Relaxed structures: amorphous Hf65Al35 oxynitride with 40% N

A learned potential made each cell by melting and quenching, and DFT then relaxed it at 0 K.

A cell of the glass, with its volume free (Al14Hf26N24O37), relaxed in r2SCAN+rVV10:
101
Lattice="10.6429 0 0 0 10.6429 0 0 0 10.6429" pbc="T T T"
N 1.067 2.006 0.051
O 3.68 0.087 0.373
Al 1.946 5.898 0.504
Al 7.446 1.989 0.601
O 0.945 9.628 0.765
Al 6.011 4.754 0.896
Hf 10.082 1.135 0.951
Hf 9.164 6.088 1.006
Hf 7.4 9.277 0.963
N 6.607 0.534 1.284
N 3.158 7.04 1.322
Hf 2.244 2.708 1.563
O 5.336 8.74 1.581
O 7.284 5.61 1.82
O 2.103 4.661 1.885
N 8.637 2.362 1.957
Hf 4.748 0.252 2.218
N 9.762 7.78 2.168
O 5.059 4.432 2.379
Al 0.176 9.224 2.38
O 10.057 5.157 2.529
N 9.662 10.589 2.641
O 3.741 1.947 2.671
N 0.775 2.002 2.921
Hf 3.408 5.928 2.978
Hf 9.914 3.29 3.281
Al 5.33 8.42 3.335
O 7.051 9.106 3.316
Hf 7.895 0.789 3.446
Al 6.707 5.65 3.519
N 3.936 9.593 3.813
N 5.851 1.15 3.919
N 5.246 6.719 3.865
Hf 10.26 6.68 3.877
O 1.096 9.427 3.878
Hf 5.026 3.094 4.017
N 1.742 6.713 4.199
O 8.099 6.548 4.258
Hf 0.015 0.505 4.524
N 9.157 2.098 4.714
Al 2.456 8.507 4.708
O 3.588 4.68 4.751
N 6.534 4.368 4.964
O 8.787 10.246 4.992
Hf 7.786 8.56 5.223
N 10.163 4.88 5.305
Hf 4.538 0.214 5.395
O 9.714 7.816 5.596
O 1.446 3.214 5.839
Hf 1.724 5.25 5.754
O 3.731 7.676 5.846
O 6.077 9.616 5.778
N 4.517 2.33 5.868
O 2.454 0.591 6
Hf 5.026 5.984 5.959
Hf 8.323 5.46 6.185
Al 2.79 2.285 6.41
O 6.848 6.974 6.44
Hf 10.051 2.884 6.482
O 1.665 8.886 6.456
N 10.502 0.878 6.857
Hf 6.361 2.924 6.88
Al 0.072 8.003 7.011
O 3.376 5.456 7.218
N 1.075 6.508 7.321
Al 1.312 10.464 7.345
O 7.329 1.099 7.416
N 8.287 3.705 7.4
Al 6.407 10.227 7.413
O 5.738 4.776 7.514
O 4.761 0.061 7.722
Hf 2.958 7.495 7.686
N 7.841 9.157 7.725
O 8.957 6.448 7.925
O 2.816 2.582 8.157
O 4.952 7.418 8.236
O 0.184 3.52 8.316
Hf 9.033 0.144 8.352
N 10.617 9.248 8.372
O 5.394 2.602 8.619
Hf 7.094 7.483 8.556
O 2.267 0.153 8.815
Hf 0.121 5.499 8.872
Hf 4.237 4.418 9.018
Hf 4.01 1.261 9.261
Al 1.557 3.098 9.334
Al 8.242 3.55 9.282
N 2.138 4.863 9.618
O 2.848 8.35 9.568
O 8.657 1.889 9.813
O 6.239 8.813 9.967
O 9.164 4.768 10.087
Hf 10.192 8.546 10.209
N 5.217 5.739 10.259
Al 2.303 9.865 10.31
O 8.308 7.541 10.392
N 8.985 10.188 10.51
O 3.778 2.877 10.558
O 6.865 3.51 10.595
N 0.333 6.634 10.578
Hf 4.551 7.655 10.567

A cell of the glass, with its volume free (Al14Hf25N24O35), relaxed in r2SCAN+rVV10:
98
Lattice="10.7419 0 0 0 10.7419 0 0 0 10.7419" pbc="T T T"
Hf 2.329 1.321 0.015
O 8.011 7.267 0.11
O 0.312 2.13 0.596
O 8.392 4.326 0.649
Hf 0.602 9.03 0.647
Hf 2.068 5.937 0.842
Hf 8.62 0.514 1.048
N 2.812 3.761 1.059
Hf 6.798 8.731 1.086
N 2.327 8.05 1.424
Hf 8.903 6.218 1.542
N 10.669 7.205 1.511
N 4.973 5.816 1.731
N 2.384 0.415 1.922
Hf 4.969 3.837 1.861
O 10.386 10.292 1.893
Al 8.327 3.426 2.248
N 7.46 10.22 2.277
N 5.208 8.601 2.389
Hf 0.55 1.257 2.513
N 9.125 1.813 2.599
Hf 3.283 9.439 2.593
O 6.653 3.344 2.691
Al 2.21 3.899 2.833
O 1.813 5.626 2.881
N 7.647 7.218 2.853
O 9.245 4.75 3.027
Al 5.767 6.844 2.968
Al 1.053 7.257 3.017
O 0.842 3.007 3.513
O 3.813 3.659 3.548
O 1.99 8.559 3.965
Hf 6.224 9.707 4.061
Hf 8.747 0.776 4.36
O 0.216 0.478 4.485
Al 9.667 5.509 4.5
O 5.055 6.381 4.52
N 10.706 7.11 4.569
Al 8.365 7.738 4.579
O 9.14 9.37 4.723
N 4.263 9.752 4.757
N 6.795 0.666 4.968
Hf 0.376 9.266 5.204
Al 0.333 2.838 5.312
Hf 3.778 7.768 5.345
O 6.772 8.209 5.28
O 2.123 3.084 5.597
Hf 3.906 4.068 5.556
O 10.685 4.614 5.62
O 2.729 5.824 5.553
N 8.87 2.4 5.712
O 5.975 4.265 5.69
N 8.43 6.142 5.677
Al 1.04 6.251 5.916
O 4.515 2.019 6.086
Hf 6.703 2.397 6.086
Al 4.285 0.23 6.199
Hf 6.466 6.136 6.288
O 2.024 7.976 6.51
O 0.351 1.974 6.923
N 2.624 0.138 7.034
N 4.773 7.23 7.056
O 10.694 9.338 7.147
Hf 2.31 2.137 7.354
Hf 9.398 5.141 7.38
Al 9.397 1.957 7.515
N 3.607 4.23 7.659
N 0.835 5.863 7.707
O 5.333 10.508 7.651
Hf 3.008 6.213 7.917
O 8.897 0.38 8.112
N 6.833 2.327 8.084
N 7.296 5.3 8.146
O 7.423 8.358 8.177
Hf 1.826 9.448 8.169
Hf 5.293 8.673 8.509
Hf 9.193 9.285 8.562
N 9.505 3.449 8.732
O 9.315 6.733 8.703
O 3.348 8.415 8.888
Al 7.549 6.841 9.179
Hf 5.954 0.937 9.327
N 1.77 2.744 9.258
Al 0.202 6.498 9.263
Hf 7.509 3.64 9.512
O 0.493 8.195 9.5
Hf 3.602 3.715 9.656
O 5.839 7.172 9.836
N 3.295 5.854 9.923
O 1.475 10.451 9.934
N 4.213 1.676 9.975
Al 0.209 3.392 9.98
O 6.085 9.8 10.206
O 5.555 4.232 10.454
O 0.456 5.18 10.459
O 9.21 9.714 10.5
O 7.39 1.724 10.654
Al 4.979 5.97 10.686

A cell of the glass, with its volume free (Al14Hf26N24O37), relaxed in r2SCAN+rVV10:
101
Lattice="10.6637 0 0 0 10.6637 0 0 0 10.6637" pbc="T T T"
O 5.416 7.576 0.195
Hf 8.66 3.798 0.496
O 2.01 1.334 0.571
N 5.071 1.861 0.571
Al 6.222 5.962 0.565
O 4.999 4.577 0.781
N 7.421 0.343 0.994
N 10.091 2.243 1.021
Al 3.963 8.251 1.085
N 1.589 5.104 1.288
Al 7.614 9.133 1.257
Al 0.023 6.193 1.352
N 3.897 10.072 1.411
O 1.259 9.145 1.622
O 7.226 3.311 1.765
Al 5.351 3.217 1.859
N 9.543 4.915 1.949
O 9.154 9.386 2.024
Hf 5.612 0.347 2.226
Hf 2.053 0.189 2.3
N 6.722 6.223 2.345
Hf 8.986 0.91 2.361
Hf 0.559 3.502 2.437
O 3.982 7.429 2.658
N 6.46 9.077 2.666
O 0.412 7.166 2.773
Al 10.603 8.95 2.879
Hf 2.53 5.947 3.035
O 4.85 2.07 3.122
Al 5.728 7.491 3.147
O 0.023 0.109 3.299
Hf 7.899 4.96 3.257
N 1.876 2.126 3.394
O 3.9 4.669 3.538
O 9.765 2.605 3.732
N 7.514 0.881 3.823
O 0.901 5.052 4.02
N 2.469 10.228 4.2
O 6.476 3.995 4.314
Al 10.453 6.539 4.371
O 4.96 10.41 4.4
O 10.105 8.397 4.511
Hf 3.494 1.397 4.621
Hf 6.873 9.817 4.695
Hf 0.473 1.533 4.88
N 8.746 5.897 4.936
O 5.738 7.776 4.929
O 2.839 6.977 5.037
Hf 6.984 2.287 5.31
Hf 3.496 8.972 5.29
Hf 4.638 4.466 5.391
N 4.919 2.531 5.806
O 0.376 6.595 6.146
N 2.127 1.67 6.169
Hf 7.246 6.841 6.214
O 8.02 8.781 6.168
O 10.645 2.998 6.394
O 2.824 4.561 6.394
Hf 10.306 8.771 6.436
O 10.267 0.201 6.455
N 6.724 0.496 6.507
Al 2.109 6.203 6.475
Hf 9.733 4.883 6.646
O 5.959 5.34 6.644
O 1.62 9.013 6.585
N 8.143 3.327 6.761
O 3.854 10.252 6.813
Hf 4.869 1.393 7.528
Hf 1.906 0.146 7.63
Hf 9.343 1.782 7.699
Hf 1.82 3.155 7.741
N 8.459 6.1 7.741
O 5.926 7.968 7.738
Hf 6.921 9.739 7.911
O 2.77 6.736 8.018
O 0.58 4.882 8.196
Hf 7.046 4.441 8.334
O 9.631 8.487 8.314
N 3.149 1.635 8.573
N 0.458 1.739 8.672
O 8.401 0.201 8.835
N 5.707 2.922 8.762
Hf 4.451 7.3 8.991
N 5.553 0.008 9.124
O 5.222 5.515 9.163
O 8.334 2.779 9.354
O 2.827 4.133 9.396
O 2.32 9.813 9.41
Al 8.901 6.864 9.467
Al 9.285 9.558 9.651
Al 4.521 3.909 9.812
Hf 1.734 5.826 9.838
Hf 6.725 1.44 10.051
N 7.747 5.442 10.208
Hf 3.688 0.578 10.278
O 8.062 8.439 10.295
Al 0.434 1.3 10.438
N 10.635 7.03 10.363
O 0.011 10.186 10.385
N 2.825 7.489 10.515
Al 1.291 8.713 10.518

A cell of the glass, with its volume free (Al14Hf25N24O35), relaxed in r2SCAN+rVV10:
98
Lattice="10.6034 0 0 0 10.6034 0 0 0 10.6034" pbc="T T T"
Hf 2.1 1.783 0.175
Hf 7.686 1.269 0.265
O 5.682 5.02 0.283
O 3.274 4.055 0.45
Al 2.627 8.842 0.406
Al 7.418 5.215 0.706
N 3.729 7.151 0.726
Al 5.05 0.357 0.766
N 1.47 10.558 0.8
Hf 1.419 4.791 0.897
O 7.965 6.93 0.896
O 8.639 9.943 1.046
O 0.606 2.974 1.138
O 3.89 9.81 1.395
Al 4.252 5.368 1.53
N 0.042 6.187 1.68
N 6.033 1.359 1.905
O 8.848 1.942 1.857
O 6.354 8.851 1.949
O 2.885 1.782 2.113
O 7.829 4.604 2.362
O 2.498 5.499 2.618
Hf 4.55 8.188 2.583
Al 10.359 2.396 2.727
O 4.669 3.988 2.683
O 5.314 6.327 2.718
O 2.282 8.429 2.683
Al 1.348 6.955 2.782
Hf 2.163 10.531 2.831
Hf 8.152 8.943 3.033
Hf 7.399 1.627 3.354
Hf 9.474 5.744 3.426
O 0.647 1.057 3.519
Hf 4.341 2.054 3.47
Hf 6.261 4.776 3.642
O 10.051 9.298 3.632
O 0.154 3.883 3.71
O 8.101 7.149 3.772
N 3.832 0.108 4.074
N 0.53 6.511 4.349
O 9.152 2.061 4.368
N 7.653 10.448 4.382
N 6.151 2.741 4.476
Hf 2.065 4.565 4.672
O 4.592 8.041 4.658
Hf 9.805 0.183 4.936
O 8.46 4.805 5.049
N 3.387 2.977 5.258
Al 4.001 9.608 5.527
N 5.733 5.239 5.585
Al 4.438 6.586 5.707
Al 1.354 7.341 5.702
Hf 9.924 3.341 5.789
O 2.339 8.821 5.844
N 2.719 6.024 5.903
Al 7.134 0.084 6.239
Hf 5.25 3.22 6.259
N 0.152 1.472 6.43
N 1.093 4.032 6.457
Hf 7.506 5.374 6.745
N 5.61 9.796 6.799
N 8.813 10.106 6.828
O 6.82 1.708 6.979
Hf 2.081 2.098 7.017
O 7.806 7.377 7.029
O 0.22 7.838 7.001
O 3.055 0.203 7.105
O 4.889 7.19 7.252
N 8.865 3.857 7.476
Al 6.256 8.202 7.469
Al 9.254 8.448 7.562
Al 9.842 0.675 7.864
O 4.322 2.312 7.91
O 6.313 4.132 7.904
Hf 2.034 5.221 7.946
Hf 1.951 9.135 7.883
Al 7.523 2.735 8.289
O 2.363 7.16 8.363
Hf 4.703 0.223 8.48
O 3.884 5.071 8.657
N 0.521 10.294 8.658
N 1.638 2.733 8.921
N 8.993 1.661 9.23
Hf 10.057 3.599 9.169
O 6.158 7.758 9.206
Hf 4.189 7.126 9.302
N 3.537 9.263 9.298
N 9.03 8.338 9.417
N 0.737 5.301 9.606
Hf 4.769 3.524 9.659
O 6.584 2.625 9.846
N 6.273 10.465 10.029
N 8.754 4.761 10.167
O 4.082 1.478 10.272
Hf 9.821 6.588 10.391
Hf 10.432 9.738 10.435
O 0.952 8.113 10.593
Hf 7.28 8.646 10.577

A cell of the glass, with its volume free (Al13Hf25N23O35), relaxed in r2SCAN+rVV10:
96
Lattice="10.565 0 0 0 10.565 0 0 0 10.565" pbc="T T T"
Hf 1.207 8.376 0.215
Hf 10.322 0.564 0.339
Al 5.661 6.813 0.296
O 9.841 9.076 0.266
O 7.101 9.978 0.509
Hf 8.178 2.986 0.601
N 4.135 0.963 0.745
O 7.472 7.189 0.948
Al 2.552 2.017 0.965
O 4.731 8.2 1.022
N 6.183 2.779 1.312
Al 3.66 4.451 1.425
Hf 0.48 5.24 1.427
N 5.035 5.657 1.593
N 9.012 1.38 1.845
O 1.331 0.777 2.012
O 8.156 4.416 2.015
N 2.149 8.482 1.986
Al 7.807 10.499 2.071
O 2.445 5.534 2.177
Hf 3.699 7.187 2.516
N 3.296 2.996 2.557
Hf 4.932 1.713 2.675
N 10.04 6.412 2.772
Hf 8.152 7.496 2.846
O 8.836 9.313 2.828
N 0.502 3.73 2.911
Hf 6.213 4.527 2.89
O 6.49 0.3 3.232
Hf 10.43 1.824 3.306
Hf 2.058 9.925 3.424
O 3.918 0.1 3.617
O 6.329 8.236 3.679
Hf 9.174 4.632 3.751
N 6.012 2.87 4.127
Hf 2.516 4.198 4.129
N 7.421 5.807 4.168
Al 5.345 9.696 4.203
O 3.975 8.18 4.319
N 4.618 5.262 4.38
Al 0.268 6.879 4.431
O 0.551 0.332 4.499
O 1.104 8.508 4.649
N 9.096 2.725 4.659
O 1.928 6.156 4.72
Hf 7.381 1.51 5.054
Hf 5.729 6.857 5.103
O 9.365 7.774 5.11
Al 10.056 9.514 5.312
O 10.037 5.385 5.445
O 3.602 2.996 5.462
O 1.342 3.353 5.62
N 8.522 10.515 5.59
Hf 5.341 3.836 5.89
N 5.747 10.323 5.923
Hf 2.567 7.685 6.079
Hf 10.097 3.314 6.395
O 7.033 7.81 6.432
Al 7.335 9.504 6.491
Hf 8.529 6.432 6.615
O 2.72 9.657 6.574
N 7.085 2.555 6.834
O 4.394 7.157 6.751
Al 2.586 3.085 7.005
N 6.474 5.411 7.034
O 0.026 9.473 6.98
Hf 4.385 0.053 7.439
O 1.462 6.923 7.471
O 2.891 1.433 7.592
Hf 1.261 0.092 7.739
O 0.136 1.84 7.663
O 4.142 3.833 7.748
N 9.196 4.518 7.767
Al 7.435 4.078 7.882
Al 5.4 6.583 8.088
N 1.488 4.099 8.307
O 7.76 9.73 8.256
Hf 7.614 1.18 8.359
N 9.169 7.163 8.416
Hf 0.267 5.855 8.637
O 4.099 9.301 8.89
N 5.674 0.904 8.953
Al 3.182 4.656 9.047
Al 0.185 2.965 9.25
O 6.296 7.54 9.315
O 6.984 3.4 9.449
O 4.38 5.964 9.409
O 1.293 10.068 9.639
N 9.123 1.674 9.701
Hf 8.184 8.305 9.731
Hf 5.123 2.546 10.106
O 1.122 2.015 10.436
N 1.129 6.447 10.396
N 3.347 3.545 10.488
O 10 4.17 10.508
Hf 5.106 9.95 10.461

A cell of the glass, with its volume free (Al13Hf25N23O35), relaxed in r2SCAN+rVV10:
96
Lattice="10.5198 0 0 0 10.5198 0 0 0 10.5198" pbc="T T T"
Hf 7.354 1.446 0.051
O 9.973 2.482 0.117
O 3.063 2.811 0.098
O 6.849 5.955 0.363
O 6.857 3.369 0.687
Al 5.548 4.674 0.675
O 4.495 6.32 0.916
Al 2.636 6.433 1.071
Al 4.647 8.096 1.328
Hf 8.611 8.416 1.439
Hf 4.444 1.935 1.597
Hf 1.964 9.791 1.609
Hf 8.065 4.963 1.715
O 8.46 1.243 1.763
O 1.02 1.275 1.752
O 0.03 9.055 1.805
Al 9.949 2.177 1.929
O 4.624 3.925 1.961
N 2.939 8.012 2.084
O 3.816 0.053 2.195
O 9.7 3.931 2.213
N 1.918 5.218 2.181
N 8.996 6.649 2.359
N 6.037 8.404 2.518
N 5.996 1.518 3.008
O 2.989 2.345 2.957
N 6.851 4.768 3.317
Hf 0.233 5.374 3.291
O 8.582 9.479 3.306
Hf 3.228 4.329 3.45
Hf 5.257 10.055 3.538
Al 10.517 8.902 3.626
Hf 7.966 0.952 3.71
Hf 6.098 6.618 3.738
N 9.89 1.89 3.897
N 0.88 7.231 3.885
Hf 1.476 1.691 4.03
Al 2.788 7.515 4.007
O 1.434 10.033 3.971
Al 6.228 3.157 4.079
N 4.135 6.162 4.399
N 1.512 3.825 4.623
O 3.966 9.096 4.792
O 4.71 3.513 4.899
Al 7.944 8.817 4.934
N 6.669 10.164 5.132
Al 9.231 3.111 5.217
O 9.677 8.721 5.225
N 7.515 2.406 5.252
O 2.846 1.143 5.521
N 9.729 5.165 5.506
N 6.954 7.336 5.465
Al 2.47 9.823 5.733
Hf 0.202 7.131 5.854
O 2.137 7.902 5.89
Hf 4.67 5.038 6.285
Hf 5.353 8.63 6.535
Hf 1.018 4.095 6.597
O 1.011 10.246 6.674
N 10.15 2.524 6.75
Hf 6.958 1.117 6.947
Al 3.477 2.059 6.912
O 6.508 4.695 6.853
Hf 8.074 5.857 7.007
Al 10.19 0.709 7.136
O 8.683 10.326 7.132
N 3.153 3.904 7.182
O 1.212 6.032 7.331
O 5.044 1.485 7.434
N 4.577 6.805 7.502
O 9.424 7.501 7.473
N 3.449 9.394 7.465
Hf 2.672 7.481 7.897
N 6.234 9.731 7.977
O 2.698 1.275 8.334
O 7.135 7.203 8.375
Al 1.653 10.118 8.418
N 9.214 5.066 8.59
Hf 8.141 8.993 8.629
N 7.788 1.943 8.662
O 1.046 8.431 8.654
Hf 9.478 3.082 8.769
O 1.096 3.426 8.845
O 0.161 0.666 8.852
Hf 4.416 10.502 8.982
Hf 10.51 6.634 9.114
Hf 2.908 4.301 9.258
Hf 5.519 6.718 9.405
O 4.894 4.718 9.521
N 2.136 6.192 9.786
O 9.241 7.789 10.113
O 4.81 8.533 10.109
Hf 1.407 1.699 10.168
N 2.412 10.291 10.233
O 7.814 9.859 10.441
O 5.378 1.033 10.492
